Relaxed structures from a DFT study of a C vacancy near the interface of SiO2 on the polar faces of 4H-SiC

They can include metastable forms and reference structures, such as a clean host or a free molecule. Learned potentials proposed many of the starting structures, and made any amorphous part.

A periodic cell (C181H16O126Si240, charge -2), relaxed in HSE06:
563
Lattice="10.6704 11.089 0 -11.524 11.089 0 -0.8096 0.6209 25.9901" pbc="T T T"
C 4.062 4.635 0.511
C 3.634 15.723 0.513
C -7.929 7.625 0.637
C 3.17 7.625 0.634
C 0.973 5.3 0.734
C -4.94 6.862 0.711
C 6.158 6.866 0.708
C -2.821 9.029 0.707
C 8.276 9.035 0.71
C -3.556 12.135 0.733
C 7.541 12.137 0.746
C -6.587 12.724 0.653
C 4.512 12.724 0.66
C 0.546 16.39 0.733
C 1.889 2.381 0.772
C -1.079 3.053 0.804
C -1.91 6.068 0.816
C 0.186 8.288 0.813
C -5.79 9.817 0.786
C 5.309 9.82 0.79
C -8.777 10.562 0.77
C 2.322 10.561 0.77
C -0.668 11.2 0.773
C 10.428 11.205 0.781
C 1.464 13.47 0.771
C -1.504 14.142 0.796
C -4.488 14.981 0.777
C 6.609 14.98 0.791
C -2.336 17.161 0.808
C -0.242 19.382 0.814
Si 2.754 5.852 1.183
Si -7.894 13.987 1.245
Si 3.203 13.987 1.248
Si 2.326 16.942 1.185
Si -6.22 8.087 1.343
Si 4.879 8.089 1.341
Si -4.06 10.326 1.278
Si 7.037 10.329 1.287
Si -5.784 16.22 1.299
Si 5.311 16.218 1.306
Si 0.612 3.58 1.403
Si -2.357 4.321 1.406
Si -0.223 6.584 1.449
Si -3.241 7.321 1.359
Si 1.897 8.819 1.355
Si -1.113 9.498 1.386
Si -7.06 11.044 1.371
Si 4.038 11.044 1.375
Si -10.06 11.753 1.398
Si 1.036 11.751 1.393
Si -4.922 13.266 1.353
Si 6.174 13.266 1.367
Si 0.184 14.669 1.398
Si -2.783 15.413 1.392
Si -0.65 17.676 1.447
Si -3.667 18.413 1.357
Si 1.47 19.91 1.358
Si -1.539 20.592 1.392
Si -1.887 12.452 1.502
Si 9.21 12.456 1.516
C 2.754 5.844 3.126
C 2.327 16.933 3.131
C -3.218 7.317 3.236
C -6.217 8.072 3.219
C 4.881 8.076 3.218
C 1.909 8.806 3.237
C -4.058 10.311 3.187
C 7.039 10.315 3.199
C -7.058 11.037 3.242
C 4.039 11.037 3.248
C -4.922 13.242 3.229
C 6.172 13.241 3.247
C -7.899 13.989 3.162
C 3.197 13.988 3.169
C -5.792 16.205 3.19
C 5.303 16.2 3.201
C -3.643 18.413 3.234
C 1.483 19.897 3.239
C 0.625 3.609 3.273
C -2.357 4.356 3.273
C -0.218 6.57 3.297
C -1.095 9.519 3.261
C -10.049 11.759 3.272
C 1.046 11.756 3.266
C -1.914 12.474 3.327
C 9.182 12.478 3.346
C 0.196 14.699 3.268
C -2.782 15.454 3.254
C -0.643 17.665 3.295
C -1.519 20.614 3.268
Si 2.348 4.127 3.832
Si 4.451 6.344 3.826
Si -4.503 8.571 3.839
Si 6.595 8.573 3.842
Si -6.209 14.48 3.84
Si 1.917 15.216 3.83
Si 4.024 17.431 3.832
Si 0.219 1.896 3.938
Si -0.646 4.842 3.905
Si -3.656 5.594 3.863
Si 1.501 7.072 3.859
Si -1.514 7.803 3.895
Si -7.485 9.309 3.874
Si 3.609 9.308 3.872
Si 0.62 10.026 3.886
Si -2.369 10.751 3.901
Si 8.731 10.752 3.912
Si -5.347 11.518 3.858
Si 5.748 11.518 3.871
Si -8.33 12.271 3.869
Si 2.76 12.268 3.865
Si -0.213 12.985 3.925
Si -3.213 13.727 3.876
Si 7.877 13.722 3.903
Si 4.885 14.476 3.852
Si -1.075 15.937 3.896
Si -4.083 16.687 3.855
Si 1.075 18.165 3.862
Si -1.938 18.896 3.897
Si 0.199 21.119 3.895
C 2.353 4.128 5.732
C -3.651 5.592 5.749
C 4.454 6.35 5.719
C 1.496 7.075 5.747
C -4.505 8.562 5.729
C 6.592 8.569 5.735
C -5.343 11.507 5.733
C -3.203 13.73 5.733
C -6.202 14.478 5.722
C 4.888 14.467 5.746
C 1.919 15.215 5.735
C -4.078 16.691 5.737
C 4.03 17.43 5.728
C 0.212 1.897 5.806
C -0.646 4.846 5.779
C -1.511 7.805 5.771
C -7.481 9.307 5.758
C 3.608 9.306 5.76
C -10.466 10.035 5.784
C 0.622 10.03 5.773
C -2.371 10.753 5.772
C 8.73 10.756 5.786
C 5.746 11.505 5.757
C -8.326 12.267 5.763
C 2.758 12.261 5.761
C -0.222 12.987 5.791
C 7.876 13.718 5.778
C -1.075 15.946 5.767
C 1.073 18.169 5.753
C -1.934 18.902 5.773
Si -4.913 13.236 6.337
Si 0.658 3.628 6.396
Si -2.362 4.359 6.382
Si 2.768 5.846 6.387
Si -0.212 6.578 6.377
Si -3.232 7.327 6.367
Si -6.209 8.067 6.376
Si 4.886 8.068 6.375
Si -9.176 8.807 6.404
Si 1.908 8.799 6.393
Si -1.088 9.532 6.401
Si -4.083 10.278 6.395
Si 7.02 10.277 6.403
Si -7.041 11.033 6.403
Si 4.038 11.026 6.395
Si -10.021 11.763 6.423
Si 1.053 11.758 6.407
Si -1.946 12.487 6.381
Si 9.164 12.484 6.398
Si 6.163 13.224 6.384
Si -7.889 13.986 6.4
Si 3.186 13.981 6.391
Si 0.212 14.718 6.383
Si -2.794 15.452 6.367
Si -5.794 16.204 6.355
Si 5.305 16.198 6.365
Si 2.338 16.934 6.388
Si -0.638 17.672 6.378
Si -3.656 18.418 6.366
Si -1.503 20.624 6.41
C -0.209 6.582 8.247
C -3.235 7.327 8.236
C -1.949 12.478 8.242
C -4.882 13.238 8.157
C -2.791 15.456 8.233
C -5.803 16.216 8.22
C 5.302 16.192 8.242
C -0.634 17.68 8.248
C -3.659 18.428 8.234
C 0.671 3.625 8.27
C -2.356 4.352 8.254
C 2.761 5.852 8.276
C -6.207 8.055 8.262
C 4.887 8.07 8.264
C -9.173 8.811 8.291
C 1.905 8.802 8.277
C -1.089 9.534 8.277
C -4.086 10.273 8.27
C 7.019 10.282 8.288
C -7.03 11.027 8.278
C 4.034 11.022 8.286
C -10.016 11.767 8.307
C 1.047 11.759 8.29
C 9.166 12.479 8.265
C 6.159 13.211 8.26
C -7.876 13.988 8.28
C 3.184 13.972 8.284
C 0.211 14.717 8.254
C 2.332 16.929 8.28
C -1.5 20.632 8.287
Si -1.932 6.114 8.826
Si -1.502 14.193 8.843
Si -4.544 14.947 8.821
Si 6.572 14.941 8.837
Si -2.363 17.201 8.825
Si -1.032 3.103 8.858
Si 1.063 5.349 8.917
Si -4.933 6.824 8.891
Si -7.903 7.566 8.922
Si 3.187 7.572 8.92
Si 0.194 8.304 8.902
Si -2.808 9.048 8.903
Si -5.785 9.78 8.934
Si 5.31 9.786 8.923
Si -8.714 10.546 8.941
Si 2.325 10.527 8.916
Si -11.731 11.272 8.921
Si -0.68 11.27 8.906
Si -3.668 12.013 8.912
Si 7.46 12.006 8.92
Si 4.456 12.74 8.94
Si -6.525 12.771 8.948
Si 1.473 13.49 8.923
Si -7.485 15.706 8.931
Si 3.606 15.694 8.917
Si 0.621 16.434 8.911
Si -5.359 17.918 8.89
Si -0.213 19.398 8.909
Si -3.218 20.136 8.906
Si -9.554 13.497 8.95
C -4.636 14.893 10.643
C -1.011 3.088 10.715
C -1.935 6.112 10.67
C -1.514 14.172 10.695
C 6.565 14.921 10.683
C -2.382 17.19 10.667
C 1.05 5.351 10.822
C -4.931 6.795 10.782
C -7.908 7.55 10.822
C 3.18 7.598 10.82
C 0.186 8.298 10.787
C -2.807 9.027 10.791
C -5.774 9.699 10.824
C 5.306 9.792 10.823
C 2.309 10.539 10.8
C -8.685 10.562 10.829
C -11.726 11.28 10.809
C -0.711 11.28 10.791
C -3.754 11.999 10.785
C 7.465 12.009 10.826
C 1.459 13.499 10.823
C 3.605 15.688 10.819
C -7.514 15.779 10.823
C 0.609 16.42 10.813
C -5.363 17.929 10.782
C -0.217 19.389 10.794
C -3.219 20.137 10.796
C 4.449 12.739 10.864
C -9.519 13.505 10.855
Si -2.35 4.343 11.088
Si -2.889 15.394 11.064
Si -5.541 13.059 11.296
Si -5.326 5.072 11.384
Si -0.262 6.56 11.395
Si -3.222 7.289 11.38
Si -9.166 8.821 11.426
Si 1.884 8.813 11.414
Si -1.104 9.542 11.386
Si -4.097 10.281 11.416
Si 7.023 10.277 11.436
Si -9.987 11.779 11.423
Si 1.005 11.769 11.399
Si -2.054 12.512 11.425
Si 6.182 13.244 11.446
Si 0.132 14.701 11.444
Si -5.764 16.164 11.373
Si 2.321 16.921 11.448
Si -0.702 17.642 11.389
Si -3.648 18.382 11.379
Si -1.495 20.636 11.395
Si -1.486 1.422 11.454
Si 0.658 3.616 11.465
Si 2.752 5.872 11.459
Si -6.198 8.026 11.466
Si 4.896 8.062 11.457
Si 4.009 11.001 11.475
Si 3.156 13.985 11.492
Si -6.923 11.012 11.583
Si -7.786 14.063 11.607
C -2.366 4.329 12.809
C -2.837 15.41 12.786
C -5.292 5.064 13.266
C -0.298 6.53 13.295
C -3.21 7.257 13.276
C 1.861 8.804 13.288
C -1.102 9.552 13.256
C -4.103 10.265 13.314
C 7.012 10.276 13.325
C -10.043 11.764 13.282
C 1.018 11.766 13.256
C -5.735 16.163 13.266
C -0.736 17.602 13.287
C -3.639 18.352 13.274
C 1.439 19.868 13.3
C -1.513 20.64 13.264
C -1.516 1.446 13.429
C 0.555 3.625 13.416
C 2.762 5.872 13.369
C -6.195 8.028 13.41
C 4.905 8.058 13.399
C 4.003 10.982 13.399
C -1.993 12.532 13.403
C -4.993 13.232 13.405
C 6.186 13.257 13.377
C 0.103 14.704 13.395
C 2.337 16.93 13.35
C -7.102 10.923 13.507
C 3.136 14.003 13.451
C -7.988 14.047 13.579
Si -0.911 4.786 13.835
Si -3.47 5.427 13.781
Si -1.518 7.81 13.835
Si -3.269 13.936 13.81
Si -1.383 15.855 13.82
Si -3.921 16.508 13.775
Si -1.944 18.89 13.834
Si -2.746 2.873 13.866
Si -6.562 6.28 13.915
Si 4.538 6.295 13.914
Si 1.405 7.08 13.894
Si -4.453 8.52 13.945
Si 6.652 8.518 13.948
Si -10.482 10.039 13.884
Si 0.591 10.045 13.873
Si -2.406 10.77 13.908
Si 8.725 10.768 13.923
Si 2.704 12.234 13.948
Si 4.907 14.489 13.949
Si 0.97 18.143 13.883
Si 0.225 1.869 13.994
Si 3.54 9.216 14.021
Si -5.38 11.512 13.983
Si 5.731 11.512 13.957
Si -8.36 12.236 13.999
Si -0.258 12.955 13.966
Si -6.196 14.489 13.989
Si 1.787 15.271 14.025
Si 2.221 4.209 14.078
Si -7.56 9.19 14.064
C -2.388 4.399 15.123
C -2.845 15.477 15.101
H 1.236 7.178 15.34
H 0.822 18.197 15.334
O -6.342 6.127 15.549
O -1.574 7.936 15.469
O -10.443 10.199 15.533
O 0.649 10.213 15.521
O -2.38 10.503 15.546
O -1.998 19.023 15.468
O 4.762 6.189 15.552
O -4.124 8.543 15.582
O 6.978 8.558 15.583
O 3.312 8.955 15.646
O 8.723 10.505 15.556
O -5.43 11.45 15.617
O 5.626 11.528 15.579
O -8.589 12.106 15.633
O 2.492 12.126 15.58
O -0.046 12.739 15.633
O 5.069 14.691 15.584
O -6.001 14.756 15.624
O 0.406 1.643 15.661
O 1.897 4.548 15.685
O -7.805 8.861 15.677
O 1.548 15.55 15.65
Si -2.632 8.996 16.106
Si -3.049 20.082 16.111
H -2.407 4.441 16.208
Si -10.015 11.617 16.223
Si 1.065 11.64 16.197
H -2.857 15.522 16.187
Si -6.368 16.035 16.522
Si 4.731 15.972 16.508
H -0.716 1.747 17.069
Si 2.359 5.17 17.105
O 2.405 6.784 17.114
Si -8.048 8.205 17.137
Si 3.059 8.267 17.102
Si 5.771 11.842 17.138
H -1.167 12.848 17.054
Si 1.951 16.186 17.088
O 1.988 17.798 17.131
Si -5.319 11.812 17.157
O 7.001 12.867 17.332
O -4.102 12.851 17.352
O 3.431 15.619 17.403
O -7.685 15.689 17.399
O -4.855 5.258 17.644
O -2.379 8.938 17.68
O -6.658 12.534 17.741
O 4.438 12.562 17.734
O -5.302 16.412 17.678
O -2.795 20.025 17.684
O -6.594 8.166 17.835
O 4.515 8.197 17.789
O -9.905 11.468 17.828
O 1.191 11.513 17.804
O -1.095 1.552 17.937
O -5.056 10.399 17.925
O 6.037 10.42 17.879
O -1.52 12.66 17.935
O -9.044 9.064 18.089
O 2.081 9.133 18.061
O 1.057 15.632 18.319
O 1.488 4.622 18.359
Si -2.935 13.249 18.382
Si 8.168 13.247 18.378
O -2.397 3.779 18.513
O -2.843 14.871 18.516
Si 5.55 9.075 18.641
O -2.166 6.481 18.715
Si -5.549 9.054 18.671
O -2.607 17.569 18.724
Si -2.729 7.989 18.928
Si -9.638 10.302 18.941
Si 1.463 10.35 18.923
Si -3.161 19.079 18.933
O -4.337 8.061 19.067
Si -6.993 13.299 19.128
Si 4.111 13.304 19.138
O -4.769 19.174 19.054
Si -5.244 5.035 19.238
O -8.553 13.697 19.269
O 2.549 13.674 19.301
Si -5.683 16.129 19.259
O -6.068 14.57 19.403
O 5.03 14.575 19.426
Si -2.423 5.073 19.485
Si -2.864 16.16 19.492
Si 1.876 3.717 19.655
H -6.29 5.935 19.711
O 0.06 10.037 19.654
Si 1.439 14.781 19.652
O -0.375 21.098 19.669
O -3.341 12.552 19.788
O 7.747 12.551 19.779
H -6.732 17.009 19.767
O -6.261 9.532 20.029
O 4.827 9.546 19.994
O -3.901 5.227 20.124
O -4.336 16.312 20.145
O 0.519 3.015 20.194
O -2.056 8.603 20.249
O -8.606 10.652 20.164
O 2.493 10.692 20.152
O 0.086 14.085 20.204
O -6.588 12.248 20.28
O 4.543 12.246 20.27
O -2.5 19.686 20.263
O -1.764 15.934 20.649
O -1.337 4.85 20.653
Si -7.059 10.763 20.676
Si 4.042 10.772 20.664
Si -1.012 9.692 20.808
Si -1.452 20.772 20.821
O 2.435 4.642 20.895
O 1.991 15.741 20.869
Si -0.526 3.602 21.294
O -1.853 10.976 21.322
O 9.234 10.974 21.32
Si -2.853 12.252 21.285
Si 8.24 12.254 21.279
Si -0.957 14.688 21.297
O -1.561 2.458 21.74
O 1.055 6.692 21.765
O -1.991 13.549 21.753
O 0.631 17.789 21.763
O -0.242 9.007 22.059
O -0.683 20.096 22.078
Si 1.651 5.24 22.184
O -6.597 10.699 22.23
O 4.505 10.694 22.217
O -4.181 12.024 22.205
O 6.914 12.031 22.202
Si 1.223 16.333 22.172
O 0.401 4.221 22.491
O -0.024 15.314 22.487
Si 0.197 7.634 22.762
Si -0.23 18.721 22.766
Si -5.478 11.533 23.067
Si 5.618 11.531 23.062
O -1.121 6.792 23.225
O -1.545 17.871 23.219
O 2.526 5.496 23.521
O 2.108 16.577 23.506
O -6.292 12.668 23.849
O 4.798 12.661 23.846
O 1.15 7.928 24.042
O 0.723 19.008 24.047
O -2.261 4.462 24.129
O -2.686 15.551 24.124
O -7.411 14.791 24.236
O 3.695 14.79 24.243
O -1.335 2.037 24.342
O -6.026 5.998 24.321
O -7.164 8.187 24.286
O -4.424 8.249 24.299
O 3.935 8.19 24.281
O -8.722 10.116 24.35
O 2.384 10.121 24.35
O -4.932 10.651 24.293
O 6.164 10.651 24.288
O 0.004 11.246 24.349
O -1.751 13.124 24.339
O -6.454 17.088 24.32
O -4.848 19.341 24.301
O -2.387 10.383 24.353
O -11.097 11.254 24.353
O -8.892 12.669 24.378
O 2.204 12.673 24.384
O -2.815 21.476 24.358
Si -1.502 5.877 24.495
Si -1.926 16.965 24.492
Si -7.847 16.265 24.62
Si 3.251 16.264 24.617
Si -5.782 7.517 24.838
Si 5.317 7.519 24.835
Si -8.659 8.564 24.782
Si 2.441 8.567 24.778
Si -3.783 9.677 24.846
Si 7.313 9.681 24.849
Si -7.443 13.296 24.764
Si 3.656 13.295 24.768
Si -9.598 11.325 24.923
Si 1.502 11.324 24.922
Si -1.46 11.629 24.906
Si 9.634 11.634 24.912
Si -2.295 3.125 25.075
Si -2.717 14.211 25.067
O -0.095 5.67 25.312
O -4.065 13.23 25.347
O -0.52 16.759 25.311
O -2.542 6.762 25.373
O 7.026 13.234 25.36
O -2.962 17.86 25.366
H 0.994 3.009 25.668
H -0.642 8.861 25.709
H -6.632 10.447 25.685
H 4.472 10.455 25.689
H 0.573 14.1 25.668
H -5.267 15.591 25.674
H 5.831 15.587 25.687
H -1.071 19.96 25.711
